Relaxed structures from a DFT study of these cases:
- an O vacancy with added 2 H near the interface of amorphous Al2O3 on amorphous InGaZnO4
- an O vacancy near the interface of amorphous Al2O3 on amorphous InGaZnO4

They can include metastable forms and reference structures, such as a clean host or a free molecule. Learned potentials proposed many of the starting structures, and made any amorphous part.

A periodic cell (Al52Ga20H2In20O157Zn20, charge +4), relaxed in r2SCAN:
271
Lattice="11 0 0 0 11 0 0 0 25.6374" pbc="T T T"
O 7.549 9.46 0.249
O 0.274 9.901 0.224
Ga 8.291 3.71 0.318
In 2.574 3.949 0.505
O 5.661 7.157 0.646
Zn 3.575 0.538 0.716
Zn 6.991 0.254 0.75
In 9.396 9.09 1.045
Ga 5.696 5.284 1.066
O 8.942 5.301 1.083
In 3.559 7.481 1.131
O 5.867 3.244 1.173
In 10.916 6.132 1.168
O 1.385 7.707 1.181
O 3.843 5.35 1.398
O 9.111 2.644 1.621
O 0.425 0.968 1.748
O 3.145 2.204 1.696
Zn 0.012 2.909 1.665
O 3.284 9.88 1.713
Zn 1.414 9.647 1.84
O 0.918 4.52 2.197
O 5.774 0.315 2.416
O 8.699 10.662 2.395
O 9.603 7.546 2.54
Ga 5.691 2.156 2.568
O 6.386 5.606 2.861
Zn 8.412 5.829 2.914
Ga 10.275 0.358 3.018
O 4.269 7.737 3.132
Ga 2.828 2.084 3.471
Zn 8.8 2.954 3.48
O 0.297 9.766 3.468
In 4.199 9.933 3.568
O 7.088 2.195 3.809
O 1.014 6.762 3.82
O 4.566 2.773 3.933
Zn 4.93 4.783 3.906
Ga 1.315 4.927 3.99
Ga 10.665 8.012 3.977
In 7.288 10.973 4.089
O 1.572 3.067 4.304
O 9.363 4.602 4.258
Zn 2.843 7.179 4.321
In 6.014 7.392 4.292
O 10.032 1.515 4.433
O 2.897 0.516 4.457
O 3.179 5.243 4.614
O 5.927 9.47 4.592
O 7.904 6.974 5
Zn 1.429 10.204 5.008
O 2.878 8.941 5.124
Ga 5.847 2.572 5.443
O 8.682 10.066 5.38
O 6.184 4.403 5.518
Zn 0.12 2.948 5.568
O 10.631 8.212 5.79
In 8.286 5.082 5.941
O 6.731 1.055 5.971
O 0.853 4.914 5.998
O 5.004 6.94 6.13
In 9.635 0.577 6.359
In 2.823 4.151 6.434
Zn 2.958 1.011 6.487
In 8.618 8.297 6.549
O 4.291 2.499 6.612
Zn 0.293 6.601 6.699
O 0.635 10.815 6.665
In 3.858 8.446 6.901
O 1.638 2.439 7.021
O 9.78 2.638 7.005
Zn 5.665 5.484 7.29
O 4.152 10.598 7.287
O 9.394 6.396 7.374
O 1.735 7.803 7.575
In 6.374 10.934 7.635
O 7.454 4.471 7.796
O 7.034 8.937 7.777
Ga 0.74 9.373 7.787
O 8.46 0.5 8.138
O 4.039 4.612 8.131
In 8.114 2.62 8.507
Ga 4.471 2.757 8.537
In 0.295 2.93 8.539
O 10.076 9.182 8.637
O 6.119 1.919 8.681
Zn 8.566 5.579 8.975
O 4.142 8.518 9.014
O 5.944 6.259 9.185
O 1.914 9.933 9.241
Ga 3.85 10.452 9.164
O 3.388 1.353 9.42
Zn 2.29 7.876 9.543
O 9.592 3.886 9.574
In 6.233 8.287 9.577
O 1.744 3.692 9.828
O 5.683 10.463 9.825
O 10.827 1.353 9.902
In 9.312 10.912 9.95
Ga 4.665 5.329 10.103
Ga 9.956 7.976 10.067
Zn 1.532 0.517 10.174
O 0.517 7.08 10.201
O 8.33 7.106 10.196
O 4.621 3.488 10.398
Zn 6.167 1.322 10.579
O 8.118 1.588 10.62
O 3.174 6.443 10.627
In 1.309 5.361 10.943
Ga 3.001 2.764 10.984
O 9.811 9.381 11.326
In 9.678 2.753 11.426
O 2.091 1.363 11.784
Zn 7.327 6.492 11.807
O 5.386 5.933 11.884
Ga 4.213 7.506 11.93
O 3.313 9.266 11.858
O 5.891 8.481 11.962
O 5.208 1.181 12.227
O 10.943 4.283 12.219
O 8.273 4.687 12.343
Zn 4.965 10.293 12.326
O 2.681 4.139 12.362
H 9.202 4.964 12.498
O 10.137 1.209 12.81
Ga 9.82 8.766 13.074
Ga 0.951 1.036 13.172
O 8.258 7.681 13.194
Zn 4.151 5.064 13.335
Al 1.233 3.941 13.382
O 0.533 7.941 13.425
Ga 2.25 8.935 13.359
O 3.313 7.199 13.511
Ga 5.838 1.994 13.704
O 5.633 3.829 13.663
Al 7.357 4.128 13.786
Ga 6.69 8.457 13.797
O 7.725 2.394 13.955
O 1.372 10.5 13.98
O 6.238 10.206 14.064
O 1.139 2.483 14.255
O 1.317 5.248 14.454
O 9.508 9.848 14.51
In 9.153 0.971 14.716
Al 0.72 6.834 14.835
O 7.413 5.457 14.938
O 3.147 9.184 15.062
O 5.735 7.558 15.217
O 5.253 1.443 15.381
O 4.092 5.648 15.351
Al 3.692 7.488 15.387
O 10.164 7.075 15.623
Al 1.926 10.294 15.747
Al 6.121 10.911 15.688
Al 5.786 5.648 15.841
O 2.966 3.356 15.886
Al 2.382 5.055 16.037
O 2.017 6.941 16.015
Al 9.805 8.879 15.982
O 10.4 1.932 16.121
Al 1.296 2.459 16.084
Al 8.527 6.405 16.057
O 7.788 0.227 16.209
O 2.109 0.915 16.329
O 8.158 8.204 16.283
O 0.402 9.542 16.434
Al 4.492 2.711 16.464
O 5.736 4.02 16.703
O 0.573 4.117 16.656
O 5.498 9.718 16.794
Al 6.494 8.197 16.936
Al 9.835 3.391 16.956
O 8.904 4.944 17.017
O 8.073 2.661 17.294
O 6.764 6.319 17.284
O 4.09 7.614 17.337
Al 7.267 4.173 17.589
H 10.895 5.75 17.725
O 2.677 10.039 17.66
Al 7.894 1.007 17.813
O 2.588 5.158 17.85
Al 4.197 9.275 17.901
O 4.236 1.839 17.953
Al 2.575 0.926 18.201
O 1.45 2.381 18.202
Al 0.921 9.472 18.163
Al 2.765 6.838 18.302
Al 1.244 4.155 18.513
O 1.33 7.824 18.611
O 6.463 0.428 18.659
O 10.188 3.341 18.73
O 0.031 5.649 18.685
O 6.784 8.43 18.7
O 10.158 9.002 18.685
O 9.356 0.71 18.768
O 0.858 0.082 18.958
Al 10.892 1.69 18.99
Al 7.202 6.717 19.135
O 7.472 4.631 19.293
O 8.948 6.679 19.325
Al 9.341 4.87 19.391
Al 10.646 7.396 19.363
Al 5.09 1.407 19.507
O 4.569 9.266 19.655
Al 6.387 9.88 19.842
Al 9.482 10.232 19.751
O 3.333 0.743 19.912
O 3.448 6.706 19.95
O 1.793 4.237 20.305
O 5.937 6.29 20.294
O 5.972 2.722 20.451
O 7.985 10.142 20.567
O 0.463 1.798 20.664
Al 6.102 4.537 20.808
Al 4.854 7.674 20.77
Al 1.007 0.061 20.855
O 5.569 0.269 20.913
O 2.069 9.626 20.878
O 9.806 4.651 21.048
Al 2.936 5.428 21.038
O 0.123 7.301 21.032
Al 3.77 10.343 21.027
O 10.442 10.291 21.177
O 6.242 8.675 21.447
Al 1.339 2.994 21.524
O 4.347 4.497 21.607
Al 6.585 1.592 21.845
Al 1.688 8.078 21.824
Al 0.105 5.7 21.964
O 3.655 8.232 22.031
O 1.889 6.229 22.212
Al 7.582 9.557 22.195
O 8.248 2.299 22.269
O 7.173 4.822 22.287
O 2.708 2.389 22.508
Al 8.832 4.134 22.461
O 1.053 0.294 22.65
O 0.533 3.981 22.701
O 3.89 10.883 22.813
Al 4.136 3.334 22.941
O 6.991 0.061 23.047
Al 10.604 10.155 22.967
O 5.607 2.368 23.143
O 9.05 9.021 23.053
O 9.795 5.874 23.186
O 0.741 8.719 23.302
Al 2.504 0.807 23.368
O 5.006 6.38 23.56
Al 6.567 5.729 23.705
Al 4.155 7.866 23.669
Al 9.271 7.407 23.824
Al 5.364 10.795 23.809
Al 8.695 1.665 23.888
O 10.002 0.503 24.22
O 9.327 3.486 24.209
O 7.564 7.123 24.22
O 5.377 9.078 24.259
Al 0.099 3.935 24.375
O 4.054 3.456 24.705
O 2.847 8.031 24.816
O 2.176 0.547 25.034
Al 5.724 2.635 25.029
Al 1.054 8.346 25.048
O 6.691 4.569 25.075
O 7.511 1.934 25.209
O 0.998 5.165 25.235
Al 6.559 8.192 25.229
O 5.221 0.794 25.282
O 10.255 7.639 25.285
O 0.612 2.585 25.378
Al 0.456 0.746 25.515

A periodic cell (Al52Ga20H2In20O157Zn20, charge +4), relaxed in r2SCAN:
271
Lattice="11 0 0 0 11 0 0 0 25.6374" pbc="T T T"
O 0.277 9.905 0.222
Ga 8.291 3.713 0.315
O 7.549 9.466 0.251
In 2.575 3.95 0.506
Zn 6.975 0.255 0.737
Zn 3.573 0.542 0.713
O 5.672 7.16 0.656
In 9.398 9.097 1.045
Ga 5.695 5.286 1.075
O 8.946 5.304 1.079
In 3.566 7.487 1.127
O 5.865 3.244 1.178
In 10.919 6.136 1.161
O 1.388 7.71 1.175
O 3.842 5.357 1.393
O 9.106 2.647 1.621
O 0.425 0.973 1.746
O 3.144 2.204 1.698
Zn 0.008 2.91 1.658
O 3.296 9.879 1.713
Zn 1.425 9.651 1.831
O 0.919 4.519 2.195
O 5.787 0.316 2.418
O 8.718 10.65 2.416
O 9.607 7.546 2.538
Ga 5.717 2.157 2.577
O 6.394 5.597 2.876
Zn 8.422 5.825 2.912
Ga 10.292 0.358 3.029
O 4.288 7.731 3.133
Ga 2.842 2.075 3.475
Zn 8.811 2.949 3.485
O 0.318 9.766 3.464
In 4.222 9.929 3.567
O 7.104 2.185 3.826
O 1.022 6.765 3.812
O 4.58 2.77 3.941
Zn 4.953 4.774 3.936
Ga 1.329 4.928 3.98
Ga 10.671 8.017 3.969
In 7.303 10.964 4.098
O 1.602 3.074 4.315
O 9.367 4.603 4.256
Zn 2.846 7.186 4.301
In 6.026 7.379 4.312
O 10.051 1.518 4.444
O 2.918 0.509 4.464
O 3.2 5.256 4.622
O 5.949 9.452 4.586
O 7.92 6.978 5.022
Zn 1.456 10.188 5.001
O 2.913 8.931 5.13
O 8.688 10.087 5.419
Ga 5.838 2.548 5.456
Zn 0.123 2.958 5.567
O 6.21 4.37 5.554
O 10.646 8.234 5.779
In 8.308 5.083 5.948
O 6.673 1.01 5.963
O 0.855 4.92 5.97
O 5.071 6.92 6.191
In 9.664 0.592 6.386
In 2.81 4.138 6.417
Zn 2.943 0.989 6.518
O 4.27 2.503 6.628
In 8.634 8.314 6.569
Zn 0.33 6.617 6.663
O 0.671 10.823 6.655
In 3.883 8.423 6.912
O 1.626 2.443 7.017
O 9.762 2.669 7.003
Zn 5.712 5.445 7.325
O 4.164 10.567 7.305
O 9.448 6.409 7.351
O 1.747 7.803 7.541
In 6.384 10.916 7.656
O 7.492 4.548 7.85
O 7.039 8.912 7.823
Ga 0.732 9.37 7.767
O 8.445 0.523 8.14
O 4.029 4.638 8.127
Ga 4.437 2.713 8.547
In 8.113 2.651 8.516
In 0.296 2.905 8.562
O 10.049 9.201 8.59
O 6.114 1.929 8.672
Zn 8.784 5.59 8.967
O 4.179 8.457 9.034
O 1.923 9.869 9.231
Ga 3.862 10.397 9.181
O 3.373 1.296 9.396
O 5.915 6.161 9.396
Zn 2.221 7.868 9.511
O 9.631 3.899 9.594
In 6.265 8.27 9.644
O 10.898 1.267 9.769
O 1.759 3.721 9.8
O 5.682 10.455 9.875
Ga 4.364 5.296 10.006
Ga 9.896 8.024 10.034
In 9.323 10.997 9.97
O 0.4 7.045 10.101
Zn 1.562 0.471 10.157
O 8.281 7.128 10.225
O 4.546 3.463 10.371
Zn 6.16 1.351 10.577
O 8.108 1.647 10.594
O 2.988 6.453 10.603
In 1.141 5.34 10.92
Ga 2.939 2.762 11.005
Zn 6.917 5.671 11.064
O 9.841 9.434 11.304
In 9.391 2.988 11.605
O 2.084 1.325 11.778
O 3.319 9.286 11.819
O 5.111 5.844 11.864
Ga 4.138 7.482 11.907
O 5.857 8.417 11.953
O 7.955 4.505 12.101
O 5.219 1.2 12.227
O 10.927 4.267 12.236
H 8.245 7.466 12.28
Zn 4.988 10.3 12.262
O 2.632 4.111 12.36
O 10.069 1.267 12.775
Ga 0.882 1.077 13.127
Ga 9.994 8.97 13.079
O 8.355 7.866 13.163
Ga 2.284 8.994 13.348
Al 1.199 3.951 13.39
Zn 4.058 5.022 13.363
O 0.57 7.988 13.401
O 3.268 7.266 13.519
Ga 5.826 2.023 13.711
Al 7.292 4.192 13.68
Ga 6.607 8.421 13.727
O 5.561 3.845 13.771
O 7.711 2.451 13.929
O 1.32 10.527 13.943
O 6.242 10.187 14.025
O 1.103 2.487 14.253
O 1.323 5.273 14.444
O 9.523 9.916 14.538
In 9.129 1.036 14.715
Al 0.724 6.864 14.809
O 7.409 5.511 14.854
O 3.141 9.239 15.062
O 5.719 7.563 15.179
O 4.063 5.679 15.344
O 5.241 1.431 15.37
Al 3.666 7.519 15.381
O 10.159 7.109 15.581
Al 6.117 10.899 15.648
Al 1.898 10.329 15.724
Al 5.775 5.64 15.78
O 2.954 3.374 15.872
Al 2.369 5.076 16.032
Al 8.526 6.416 16
O 1.997 6.973 16.013
Al 9.795 8.901 15.992
O 10.39 1.947 16.131
Al 1.284 2.478 16.077
O 7.772 0.251 16.189
O 8.144 8.212 16.239
O 2.099 0.936 16.32
Al 4.487 2.721 16.439
O 0.402 9.558 16.427
O 0.565 4.137 16.646
O 5.729 4.031 16.675
O 5.499 9.72 16.77
Al 9.823 3.413 16.945
Al 6.484 8.194 16.91
O 8.89 4.96 16.964
O 6.75 6.321 17.243
O 8.063 2.68 17.288
O 4.078 7.639 17.32
Al 7.257 4.199 17.559
H 10.883 5.764 17.712
O 2.675 10.066 17.662
Al 7.879 1.024 17.797
O 2.577 5.178 17.842
O 4.231 1.861 17.939
Al 4.197 9.299 17.883
Al 2.572 0.947 18.19
O 1.44 2.398 18.194
Al 0.925 9.49 18.152
Al 2.757 6.859 18.289
Al 1.236 4.172 18.504
O 6.453 0.436 18.646
O 1.324 7.844 18.61
O 10.178 3.363 18.72
O 0.02 5.667 18.672
O 6.775 8.431 18.676
O 10.146 9.016 18.657
O 9.342 0.726 18.755
O 0.844 0.096 18.952
Al 10.88 1.707 18.978
Al 7.193 6.719 19.111
O 7.466 4.655 19.267
O 8.939 6.693 19.315
Al 9.332 4.886 19.39
Al 10.637 7.413 19.352
Al 5.087 1.426 19.492
O 4.566 9.283 19.642
Al 9.478 10.246 19.733
Al 6.383 9.889 19.825
O 3.329 0.768 19.902
O 3.442 6.719 19.937
O 1.786 4.25 20.297
O 5.93 6.301 20.282
O 5.971 2.739 20.443
O 7.982 10.146 20.55
O 0.453 1.812 20.655
Al 1 0.075 20.845
Al 6.094 4.552 20.802
Al 4.847 7.688 20.754
O 5.565 0.285 20.901
O 2.072 9.645 20.875
O 9.797 4.663 21.044
Al 2.93 5.441 21.027
O 0.116 7.314 21.022
Al 3.771 10.37 21.01
O 10.437 10.297 21.164
O 6.234 8.688 21.434
Al 1.334 3.004 21.515
O 4.34 4.51 21.603
Al 6.58 1.605 21.837
Al 1.687 8.089 21.814
Al 0.1 5.712 21.957
O 3.651 8.227 22.024
O 1.882 6.239 22.202
Al 7.578 9.565 22.18
O 8.243 2.308 22.265
O 7.168 4.832 22.282
O 2.703 2.399 22.502
Al 8.828 4.143 22.458
O 1.044 0.307 22.641
O 0.527 3.99 22.693
O 3.887 10.89 22.803
Al 4.131 3.345 22.937
O 6.985 0.067 23.036
O 9.044 9.027 23.043
Al 10.599 10.161 22.956
O 5.604 2.38 23.137
O 9.792 5.883 23.182
O 0.74 8.729 23.295
Al 2.499 0.814 23.36
O 5.003 6.381 23.576
Al 6.565 5.732 23.708
Al 4.153 7.869 23.662
Al 9.268 7.417 23.819
Al 5.36 10.797 23.8
Al 8.692 1.671 23.883
O 9.997 0.506 24.215
O 9.325 3.493 24.206
O 7.563 7.127 24.22
O 5.376 9.082 24.256
Al 0.098 3.938 24.368
O 4.051 3.458 24.704
O 2.848 8.041 24.812
O 2.175 0.55 25.027
Al 5.722 2.641 25.026
Al 1.054 8.353 25.041
O 6.69 4.57 25.077
O 7.508 1.938 25.204
O 0.999 5.165 25.232
Al 6.559 8.197 25.229
O 5.218 0.797 25.275
O 10.254 7.648 25.28
O 0.608 2.587 25.372
Al 0.455 0.749 25.51

A periodic cell (Al52Ga20H2In20O157Zn20, charge +4), relaxed in HSE06:
271
Lattice="11 0 0 0 11 0 0 0 25.6374" pbc="T T T"
O 7.548 9.451 0.248
O 0.255 9.896 0.205
Ga 8.293 3.713 0.304
In 2.58 3.953 0.497
O 5.659 7.167 0.631
Zn 6.936 0.232 0.708
Zn 3.556 0.561 0.7
In 9.39 9.082 1.037
Ga 5.684 5.294 1.061
O 8.958 5.299 1.06
In 10.924 6.126 1.135
In 3.561 7.488 1.102
O 1.387 7.705 1.149
O 5.851 3.241 1.173
O 3.834 5.369 1.353
O 9.097 2.662 1.622
Zn 0.007 2.9 1.631
O 0.4 0.955 1.723
O 3.101 2.215 1.691
O 3.292 9.899 1.713
Zn 1.421 9.658 1.8
O 0.905 4.517 2.193
O 5.803 0.325 2.401
O 8.736 10.608 2.442
O 9.623 7.535 2.512
Ga 5.757 2.157 2.576
O 6.377 5.607 2.86
Zn 8.418 5.812 2.886
Ga 10.3 0.338 3.029
O 4.281 7.733 3.103
Ga 2.853 2.074 3.472
Zn 8.829 2.926 3.496
O 0.341 9.756 3.454
In 4.214 9.926 3.552
O 7.118 2.166 3.84
O 1.044 6.755 3.8
O 4.596 2.751 3.925
Zn 4.967 4.754 3.942
Ga 10.696 8.002 3.93
Ga 1.347 4.921 3.971
In 7.305 10.954 4.092
O 1.616 3.072 4.312
O 9.326 4.604 4.253
Zn 2.863 7.173 4.288
In 6.007 7.383 4.291
O 10.074 1.499 4.444
O 2.924 0.505 4.457
O 5.951 9.446 4.523
O 3.212 5.241 4.626
O 7.881 6.977 5.016
Zn 1.463 10.166 5.005
O 2.93 8.922 5.12
O 8.662 10.108 5.448
Ga 5.832 2.535 5.458
Zn 0.152 2.949 5.581
O 6.206 4.354 5.551
O 10.613 8.215 5.73
In 8.287 5.099 5.932
O 6.629 0.983 5.953
O 0.873 4.927 5.961
O 5.065 6.931 6.176
In 9.68 0.584 6.391
In 2.812 4.141 6.424
Zn 2.974 0.996 6.505
In 8.623 8.305 6.525
O 4.275 2.516 6.637
Zn 0.32 6.629 6.642
O 0.668 10.801 6.654
In 3.877 8.423 6.903
O 1.64 2.455 7.031
O 9.789 2.642 7.015
Zn 5.702 5.439 7.312
O 9.435 6.418 7.328
O 4.18 10.553 7.287
O 1.734 7.826 7.54
In 6.414 10.908 7.654
O 7.504 4.538 7.825
O 7.069 8.909 7.818
Ga 0.75 9.397 7.817
O 8.457 0.532 8.14
O 4.032 4.636 8.129
In 8.126 2.65 8.514
Ga 4.449 2.709 8.56
In 0.301 2.887 8.572
O 10.078 9.221 8.637
O 6.132 1.94 8.685
Zn 8.79 5.587 8.943
O 4.191 8.452 9.012
O 1.96 9.87 9.25
Ga 3.889 10.396 9.153
O 3.398 1.282 9.384
O 5.927 6.16 9.405
Zn 2.233 7.861 9.505
O 9.624 3.881 9.591
In 6.266 8.261 9.614
O 10.938 1.232 9.742
O 1.735 3.732 9.815
O 5.71 10.437 9.829
Ga 4.375 5.306 10.01
In 9.353 10.997 9.96
O 0.404 7.049 10.126
Ga 9.902 8.03 10.061
Zn 1.612 0.485 10.17
O 8.293 7.121 10.227
O 4.519 3.475 10.373
Zn 6.2 1.306 10.575
O 8.147 1.632 10.596
O 2.998 6.457 10.608
In 1.145 5.351 10.934
Ga 2.919 2.804 11.022
Zn 6.927 5.7 11.102
O 9.824 9.439 11.327
In 9.387 3 11.616
O 2.096 1.357 11.793
O 5.111 5.848 11.871
Ga 4.141 7.484 11.928
O 3.324 9.282 11.858
O 5.856 8.414 11.968
O 7.954 4.496 12.124
O 5.274 1.182 12.236
O 10.927 4.278 12.237
H 8.24 7.514 12.28
Zn 4.976 10.296 12.323
O 2.614 4.143 12.374
O 10.086 1.304 12.804
Ga 0.898 1.097 13.147
Ga 9.989 8.979 13.1
O 8.348 7.881 13.172
Al 1.184 3.97 13.405
Zn 4.065 5.023 13.374
O 0.564 8.002 13.435
Ga 2.279 8.989 13.373
O 3.269 7.263 13.537
Ga 5.837 2.022 13.724
Al 7.295 4.187 13.702
Ga 6.602 8.419 13.742
O 5.566 3.842 13.783
O 7.712 2.451 13.953
O 1.334 10.541 13.953
O 6.229 10.178 14.054
O 1.118 2.507 14.268
O 1.306 5.282 14.467
O 9.526 9.928 14.558
In 9.133 1.047 14.728
Al 0.718 6.873 14.837
O 7.411 5.507 14.872
O 3.128 9.229 15.081
O 5.722 7.556 15.191
O 5.241 1.433 15.378
O 4.064 5.677 15.359
Al 3.661 7.512 15.396
O 10.149 7.115 15.598
Al 1.894 10.331 15.736
Al 6.117 10.904 15.669
Al 5.776 5.637 15.791
O 2.956 3.377 15.893
Al 2.365 5.075 16.048
Al 8.516 6.419 16.023
O 1.997 6.966 16.035
Al 9.791 8.902 16.005
O 10.389 1.961 16.132
Al 1.286 2.484 16.092
O 7.769 0.27 16.195
O 2.093 0.937 16.33
O 8.14 8.215 16.254
O 0.401 9.554 16.433
Al 4.488 2.722 16.451
O 5.733 4.03 16.686
O 0.566 4.139 16.661
O 5.499 9.717 16.78
Al 6.477 8.189 16.917
Al 9.826 3.416 16.961
O 8.895 4.962 16.978
O 6.757 6.317 17.247
O 8.069 2.689 17.306
O 4.076 7.638 17.326
Al 7.261 4.206 17.566
H 10.878 5.754 17.719
O 2.672 10.068 17.665
Al 7.878 1.032 17.805
O 4.23 1.858 17.945
O 2.571 5.178 17.855
Al 4.192 9.297 17.885
Al 2.571 0.946 18.194
O 1.438 2.397 18.199
Al 0.924 9.49 18.158
Al 2.75 6.859 18.29
Al 1.229 4.171 18.511
O 6.454 0.44 18.649
O 1.321 7.846 18.618
O 10.186 3.367 18.73
O 0.016 5.669 18.677
O 6.758 8.419 18.682
O 10.146 9.016 18.656
O 9.345 0.729 18.754
O 0.841 0.095 18.954
Al 10.883 1.707 18.981
Al 7.19 6.713 19.12
O 7.463 4.662 19.271
O 8.936 6.696 19.311
Al 9.33 4.893 19.388
Al 10.634 7.414 19.352
Al 5.084 1.421 19.494
O 4.56 9.286 19.64
Al 9.48 10.249 19.727
Al 6.377 9.887 19.825
O 3.331 0.761 19.899
O 3.445 6.717 19.935
O 1.785 4.25 20.299
O 5.929 6.299 20.293
O 5.962 2.741 20.443
O 7.981 10.139 20.536
O 0.457 1.809 20.654
Al 4.847 7.69 20.75
Al 0.993 0.072 20.845
Al 6.085 4.552 20.812
O 5.566 0.287 20.9
O 2.063 9.644 20.872
O 9.788 4.667 21.042
Al 2.928 5.444 21.025
O 0.11 7.312 21.019
Al 3.762 10.361 21.005
O 10.429 10.3 21.16
O 6.229 8.698 21.424
Al 1.332 3.006 21.511
O 4.331 4.507 21.609
Al 6.576 1.611 21.831
Al 1.677 8.089 21.807
Al 0.094 5.712 21.95
O 3.647 8.235 22.013
O 1.875 6.243 22.191
Al 7.575 9.571 22.168
O 8.234 2.315 22.258
O 7.159 4.83 22.288
O 2.692 2.396 22.504
Al 8.822 4.15 22.456
O 1.034 0.301 22.637
O 0.52 3.993 22.682
O 3.877 10.894 22.791
Al 4.125 3.333 22.933
Al 10.589 10.158 22.95
O 6.988 0.074 23.024
O 9.035 9.025 23.031
O 5.594 2.368 23.133
O 9.787 5.883 23.172
O 0.729 8.726 23.285
Al 2.487 0.808 23.352
O 5.008 6.405 23.561
Al 6.558 5.737 23.708
Al 4.153 7.887 23.65
Al 9.267 7.417 23.808
Al 5.356 10.814 23.774
Al 8.679 1.672 23.87
O 9.98 0.503 24.197
O 9.318 3.494 24.195
O 7.563 7.128 24.209
O 5.379 9.098 24.237
Al 0.093 3.922 24.355
O 4.049 3.454 24.695
O 2.847 8.053 24.799
O 2.159 0.54 25.014
Al 5.718 2.642 25.023
Al 1.046 8.354 25.028
O 6.68 4.579 25.081
O 7.501 1.945 25.194
O 1 5.132 25.23
Al 6.552 8.198 25.207
O 5.209 0.797 25.259
O 10.252 7.642 25.267
O 0.585 2.567 25.35
Al 0.436 0.739 25.491
